Relaxed structures: P63/mmc Mg(0001) on I4/m Nb5Se4(110)

17 cells of Mg(0001) on 6 of Nb5Se4(110), with [5-720] along [1-15]; the film is strained by +1.9% and −2.2% in the plane and +0.2% along its normal. The learned potential PET-MAD placed the film on the substrate, for up to three pairs of terminations. DFT then relaxed up to 6 Å on each side of the interface, with the rest of the substrate held and the rest of the film rigid, and the same atoms of each slab alone.

The interface (Mg85Nb60Se48), relaxed in r2SCAN+rVV10:
193
Lattice="8.6107 7.0034 0 -12.055 7.0034 0 0 0 38.4" pbc="T T F"
Se -6.889 5.51 7.014
Se -3.445 5.51 7.014
Se 0 5.51 7.014
Se 3.444 5.51 7.014
Se -5.167 12.514 7.014
Se -1.722 12.514 7.014
Nb 0 0.494 7.443
Nb -8.61 7.498 7.443
Nb -5.166 7.498 7.443
Nb -1.722 7.498 7.443
Nb 1.722 7.498 7.443
Nb 5.167 7.498 7.443
Se -1.721 2.446 7.709
Se 1.724 2.446 7.709
Se -6.887 9.45 7.709
Se -3.443 9.45 7.709
Se 0.001 9.45 7.709
Se 3.446 9.45 7.709
Nb -5.165 4.702 8.957
Nb -1.721 4.702 8.957
Nb 1.723 4.702 8.957
Nb 5.168 4.702 8.957
Nb -3.443 11.705 8.957
Nb 0.001 11.705 8.957
Nb -10.332 6.944 9.427
Nb -6.888 6.944 9.427
Nb -3.443 6.944 9.427
Nb 0.001 6.944 9.427
Nb 3.445 6.944 9.427
Nb 6.889 6.944 9.427
Nb -3.444 2.243 9.809
Nb 0 2.243 9.809
Nb -8.61 9.246 9.809
Nb -5.166 9.246 9.809
Nb -1.722 9.246 9.809
Nb 1.722 9.246 9.809
Se -6.889 4.592 11.002
Se -3.444 4.592 11.002
Se 0 4.592 11.002
Se 3.444 4.592 11.002
Se -5.166 11.595 11.002
Se -1.722 11.595 11.002
Nb -8.611 6.522 11.626
Nb -5.166 6.522 11.626
Nb -1.722 6.522 11.626
Nb 1.722 6.522 11.626
Nb 5.166 6.522 11.626
Nb -3.444 13.525 11.626
Se -1.722 1.567 11.753
Se 1.722 1.567 11.753
Se -6.889 8.57 11.753
Se -3.444 8.57 11.753
Se 0 8.57 11.753
Se 3.444 8.57 11.753
Se -8.611 5.437 13.995
Se -5.166 5.437 13.995
Se -1.722 5.437 13.995
Se 1.722 5.437 13.995
Se 5.166 5.437 13.995
Se -3.444 12.44 13.995
Nb -10.333 7.485 14.122
Nb -6.889 7.485 14.122
Nb -3.444 7.485 14.122
Nb 0 7.485 14.122
Nb 3.444 7.485 14.122
Nb 6.889 7.485 14.122
Se -3.44 2.397 14.829
Se 0.001 2.4 14.821
Se -8.617 9.404 14.82
Se -5.174 9.41 14.799
Se -1.722 9.411 14.797
Se 1.727 9.406 14.81
Nb -6.886 4.782 15.902
Nb -3.447 4.784 15.904
Nb -0.002 4.785 15.914
Nb 3.446 4.788 15.92
Nb -5.168 11.787 15.91
Nb -1.717 11.786 15.902
Nb 0.007 0.028 16.355
Nb -8.608 7.04 16.366
Nb -5.174 7.045 16.362
Nb -1.736 7.045 16.356
Nb 1.714 7.039 16.36
Nb 5.169 7.033 16.364
Nb -6.895 9.292 16.845
Nb -3.456 9.29 16.826
Nb -0.008 9.278 16.835
Nb -1.713 2.263 16.868
Nb 1.707 2.275 16.866
Nb 3.436 9.265 16.857
Se -5.17 4.647 17.978
Se -1.736 4.662 17.98
Se 1.711 4.677 18
Se 5.172 4.675 18.014
Se -3.434 11.651 17.997
Se 0.005 11.65 17.987
Nb -10.323 6.584 18.528
Nb -6.885 6.581 18.547
Nb -3.474 6.604 18.532
Nb -0.045 6.622 18.521
Nb 3.436 6.617 18.528
Nb 6.934 6.604 18.522
Se -8.596 8.627 18.846
Se -5.171 8.639 18.82
Se -1.749 8.649 18.823
Se 0.024 1.649 18.877
Se 1.697 8.642 18.851
Se 5.174 8.639 18.852
Mg -1.731 11.162 20.842
Mg 1.494 10.814 20.868
Mg -4.9 11.506 20.93
Mg -3.944 3.39 21.026
Mg 4.068 4.914 21.031
Mg 1.039 5.379 21.045
Mg -2.046 5.801 21.052
Mg -5.256 6.182 21.09
Mg -8.535 6.553 21.113
Mg -11.751 6.933 21.145
Mg -3.473 8.621 21.116
Mg -6.708 8.993 21.115
Mg 2.192 2.43 21.155
Mg -0.868 2.921 21.156
Mg 5.817 7.341 21.207
Mg 2.796 7.816 21.249
Mg -0.281 8.253 21.175
Mg 2.896 9.723 23.6
Mg -0.235 10.146 23.556
Mg -3.385 10.521 23.563
Mg -6.543 10.895 23.609
Mg 0.535 1.809 23.684
Mg -2.6 2.246 23.651
Mg 2.366 4.298 23.654
Mg -0.749 4.729 23.68
Mg -3.86 5.157 23.676
Mg -7.01 5.569 23.67
Mg -10.179 5.957 23.688
Mg 7.334 6.341 23.723
Mg 4.202 6.755 23.746
Mg 1.083 7.198 23.72
Mg -2.041 7.62 23.683
Mg -5.194 8.022 23.671
Mg -8.363 8.414 23.677
Mg 2.269 2.492 26.249
Mg -0.872 2.904 26.249
Mg -4.012 3.316 26.249
Mg 4.092 4.964 26.249
Mg 0.952 5.376 26.249
Mg -2.189 5.788 26.249
Mg -5.329 6.2 26.249
Mg -8.469 6.612 26.249
Mg -11.61 7.024 26.249
Mg 5.916 7.436 26.249
Mg 2.775 7.848 26.249
Mg -0.365 8.26 26.249
Mg -3.506 8.672 26.249
Mg -6.646 9.084 26.249
Mg 1.458 10.732 26.249
Mg -1.682 11.143 26.249
Mg -4.823 11.556 26.249
Mg 0.572 1.835 28.847
Mg -2.569 2.247 28.847
Mg 2.395 4.307 28.847
Mg -0.745 4.719 28.847
Mg -3.886 5.131 28.847
Mg -7.026 5.543 28.847
Mg -10.167 5.955 28.847
Mg 7.359 6.367 28.847
Mg 4.218 6.779 28.847
Mg 1.078 7.19 28.847
Mg -2.062 7.602 28.847
Mg -5.203 8.014 28.847
Mg -8.343 8.426 28.847
Mg 2.902 9.662 28.847
Mg -0.239 10.074 28.847
Mg -3.379 10.486 28.847
Mg -6.52 10.898 28.847
Mg 2.268 2.491 31.465
Mg -0.873 2.903 31.465
Mg -4.013 3.315 31.465
Mg 4.091 4.963 31.465
Mg 0.951 5.375 31.465
Mg -2.19 5.787 31.465
Mg -5.33 6.199 31.465
Mg -8.471 6.61 31.465
Mg -11.611 7.022 31.465
Mg 5.914 7.434 31.465
Mg 2.774 7.846 31.465
Mg -0.366 8.258 31.465
Mg -3.507 8.67 31.465
Mg -6.647 9.082 31.465
Mg 1.457 10.73 31.465
Mg -1.683 11.142 31.465
Mg -4.824 11.554 31.465

The strained slab of P63/mmc Mg(0001) alone (Mg85), relaxed in r2SCAN+rVV10:
85
Lattice="8.6107 7.0034 0 -12.055 7.0034 0 0 0 24" pbc="T T F"
Mg 2.242 2.511 6.79
Mg -0.898 2.922 6.791
Mg -4.038 3.336 6.79
Mg 4.064 4.983 6.791
Mg 0.924 5.395 6.787
Mg -2.217 5.807 6.79
Mg -5.357 6.221 6.792
Mg -8.497 6.631 6.788
Mg -11.636 7.041 6.791
Mg 5.89 7.453 6.79
Mg 2.751 7.865 6.793
Mg -0.391 8.278 6.79
Mg -3.531 8.689 6.793
Mg -6.672 9.102 6.789
Mg 1.433 10.751 6.792
Mg -1.709 11.162 6.79
Mg -4.85 11.574 6.793
Mg 0.541 1.856 9.406
Mg -2.602 2.27 9.406
Mg 2.363 4.328 9.405
Mg -0.777 4.74 9.405
Mg -3.918 5.153 9.404
Mg -7.058 5.565 9.405
Mg -10.196 5.976 9.407
Mg 7.327 6.389 9.408
Mg 4.188 6.801 9.409
Mg 1.047 7.211 9.406
Mg -2.094 7.624 9.409
Mg -5.234 8.037 9.403
Mg -8.375 8.448 9.405
Mg 2.869 9.685 9.407
Mg -0.271 10.094 9.406
Mg -3.41 10.509 9.405
Mg -6.551 10.92 9.405
Mg 2.246 2.509 11.996
Mg -0.895 2.921 11.996
Mg -4.035 3.333 11.996
Mg 4.069 4.981 11.996
Mg 0.929 5.393 11.996
Mg -2.211 5.805 11.996
Mg -5.352 6.217 11.996
Mg -8.492 6.629 11.996
Mg -11.633 7.041 11.996
Mg 5.893 7.453 11.996
Mg 2.752 7.865 11.996
Mg -0.388 8.277 11.996
Mg -3.528 8.689 11.996
Mg -6.669 9.101 11.996
Mg 1.435 10.748 11.996
Mg -1.705 11.16 11.996
Mg -4.845 11.572 11.996
Mg 0.549 1.852 14.594
Mg -2.592 2.264 14.594
Mg 2.372 4.324 14.594
Mg -0.768 4.736 14.594
Mg -3.909 5.147 14.594
Mg -7.049 5.559 14.594
Mg -10.189 5.971 14.594
Mg 7.336 6.383 14.594
Mg 4.196 6.795 14.594
Mg 1.055 7.207 14.594
Mg -2.085 7.619 14.594
Mg -5.226 8.031 14.594
Mg -8.366 8.443 14.594
Mg 2.879 9.679 14.594
Mg -0.262 10.091 14.594
Mg -3.402 10.503 14.594
Mg -6.542 10.915 14.594
Mg 2.245 2.508 17.212
Mg -0.896 2.92 17.212
Mg -4.036 3.332 17.212
Mg 4.068 4.979 17.212
Mg 0.928 5.391 17.212
Mg -2.213 5.803 17.212
Mg -5.353 6.215 17.212
Mg -8.493 6.627 17.212
Mg -11.634 7.039 17.212
Mg 5.892 7.451 17.212
Mg 2.751 7.863 17.212
Mg -0.389 8.275 17.212
Mg -3.53 8.687 17.212
Mg -6.67 9.099 17.212
Mg 1.434 10.747 17.212
Mg -1.706 11.159 17.212
Mg -4.846 11.571 17.212
